Relaxed crystal structures

Cu7Ag (Fm-3m), relaxed in r2SCAN:
{"group": "Fm-3m", "cell": {"a": 7.315}, "sites": [["Cu", "4a", 0, 0, 0], ["Cu", "24d", 0, 0.25, 0.25], ["Ag", "4b", 0.5, 0.5, 0.5]]}

Li3Cu13 (Amm2), relaxed in r2SCAN:
{"group": "Amm2", "cell": {"a": 7.248, "b": 7.222, "c": 7.07}, "sites": [["Li", "2a", 0, 0, 0], ["Li", "4c", 0.2522, 0, 0.2497], ["Cu", "2a", 0, 0, 0.4983], ["Cu", "2b", 0.5, 0, -0.0012], ["Cu", "2b", 0.5, 0, 0.4992], ["Cu", "4c", 0.252, 0, 0.7503], ["Cu", "4d", 0, 0.2426, 0.7515], ["Cu", "4e", 0.5, 0.2482, 0.7488], ["Cu", "8f", 0.2517, 0.2465, 0.4987]]}

Cu54Au11 (P-6), relaxed in r2SCAN:
{"group": "P-6", "cell": {"a": 11.044, "c": 7.754}, "sites": [["Cu", "1a", 0, 0, 0], ["Cu", "1d", "1/3", "2/3", 0.5], ["Cu", "2g", 0, 0, 0.3412], ["Cu", "2h", "1/3", "2/3", 0.1641], ["Cu", "3j", 0.0135, 0.2349, 0], ["Cu", "3j", 0.4117, 0.2457, 0], ["Cu", "3j", 0.5082, 0.1011, 0], ["Cu", "3k", 0.5563, 0.3606, 0.5], ["Cu", "6l", 0.0463, 0.2365, 0.3362], ["Cu", "6l", 0.1012, 0.4597, 0.166], ["Cu", "6l", 0.1699, 0.7202, 0.342], ["Cu", "6l", 0.2027, 0.1791, 0.167], ["Cu", "6l", 0.4205, 0.1443, 0.2932], ["Cu", "6l", 0.4477, 0.3877, 0.2549], ["Au", "2i", "2/3", "1/3", 0.1914], ["Au", "3j", 0.1268, 0.6956, 0], ["Au", "3k", 0.0621, 0.4649, 0.5], ["Au", "3k", 0.255, 0.208, 0.5]]}

Cu2Ag (I4/mmm), relaxed in r2SCAN:
{"group": "I4/mmm", "cell": {"a": 2.842, "c": 29.895}, "sites": [["Cu", "4e", 0, 0, 0.1309], ["Cu", "4e", 0, 0, 0.2262], ["Cu", "4e", 0, 0, 0.3214], ["Ag", "2a", 0, 0, 0], ["Ag", "4e", 0, 0, 0.4292]]}

Cu6Au (R-3m), relaxed in r2SCAN:
{"group": "R-3m", "cell": {"a": 4.111, "c": 17.85}, "sites": [["Cu", "6c", 0, 0, 0.1448], ["Cu", "6c", 0, 0, 0.2794], ["Cu", "6c", 0, 0, 0.4302], ["Au", "3a", 0, 0, 0]]}

Li6Cu7 (R-3m), relaxed in r2SCAN:
{"group": "R-3m", "cell": {"a": 4.861, "c": 26.074}, "sites": [["Li", "6c", 0, 0, 0.1676], ["Li", "6c", 0, 0, 0.3463], ["Li", "6c", 0, 0, 0.4473], ["Cu", "3a", 0, 0, 0], ["Cu", "18h", 0.1663, 0.8337, 0.7436]]}

LiCu3 (I4/mmm), relaxed in r2SCAN:
{"group": "I4/mmm", "cell": {"a": 3.574, "c": 7.241}, "sites": [["Li", "2a", 0, 0, 0], ["Cu", "2b", 0, 0, 0.5], ["Cu", "4d", 0, 0.5, 0.25]]}

LiCu7 (Fm-3m), relaxed in r2SCAN:
{"group": "Fm-3m", "cell": {"a": 7.16}, "sites": [["Li", "4a", 0, 0, 0], ["Cu", "4b", 0.5, 0.5, 0.5], ["Cu", "24d", 0, 0.25, 0.25]]}

Cu7Au (Fm-3m), relaxed in r2SCAN:
{"group": "Fm-3m", "cell": {"a": 7.333}, "sites": [["Cu", "4a", 0, 0, 0], ["Cu", "24d", 0, 0.25, 0.25], ["Au", "4b", 0.5, 0.5, 0.5]]}

Cu8Au (I4/mmm), relaxed in r2SCAN:
{"group": "I4/mmm", "cell": {"a": 7.765, "c": 3.63}, "sites": [["Cu", "8h", 0.3271, 0.3271, 0], ["Cu", "8i", 0.3391, 0, 0], ["Au", "2a", 0, 0, 0]]}

Cu8Ag (I4/mmm), relaxed in r2SCAN:
{"group": "I4/mmm", "cell": {"a": 7.757, "c": 3.622}, "sites": [["Cu", "8h", 0.3269, 0.3269, 0], ["Cu", "8i", 0.3387, 0, 0], ["Ag", "2a", 0, 0, 0]]}

Cu3Au2 (P4/m), relaxed in r2SCAN:
{"group": "P4/m", "cell": {"a": 6.22, "c": 3.61}, "sites": [["Cu", "1a", 0, 0, 0], ["Cu", "1d", 0.5, 0.5, 0.5], ["Cu", "4j", 0.2139, 0.4049, 0], ["Au", "4k", 0.1082, 0.6968, 0.5]]}

Cu3Ag2 (P4/m), relaxed in r2SCAN:
{"group": "P4/m", "cell": {"a": 6.159, "c": 3.649}, "sites": [["Cu", "1a", 0, 0, 0], ["Cu", "1d", 0.5, 0.5, 0.5], ["Cu", "4j", 0.217, 0.4051, 0], ["Ag", "4k", 0.1046, 0.6973, 0.5]]}

CuAu (Imma), relaxed in r2SCAN:
{"group": "Imma", "cell": {"a": 3.62, "b": 4, "c": 40.198}, "sites": [["Cu", "4e", 0, 0.25, 0.0249], ["Cu", "4e", 0, 0.25, 0.1247], ["Cu", "4e", 0, 0.25, 0.2266], ["Cu", "4e", 0, 0.25, 0.8252], ["Cu", "4e", 0, 0.25, 0.9251], ["Au", "4e", 0, 0.25, 0.3255], ["Au", "4e", 0, 0.25, 0.4253], ["Au", "4e", 0, 0.25, 0.5249], ["Au", "4e", 0, 0.25, 0.6246], ["Au", "4e", 0, 0.25, 0.7237]]}
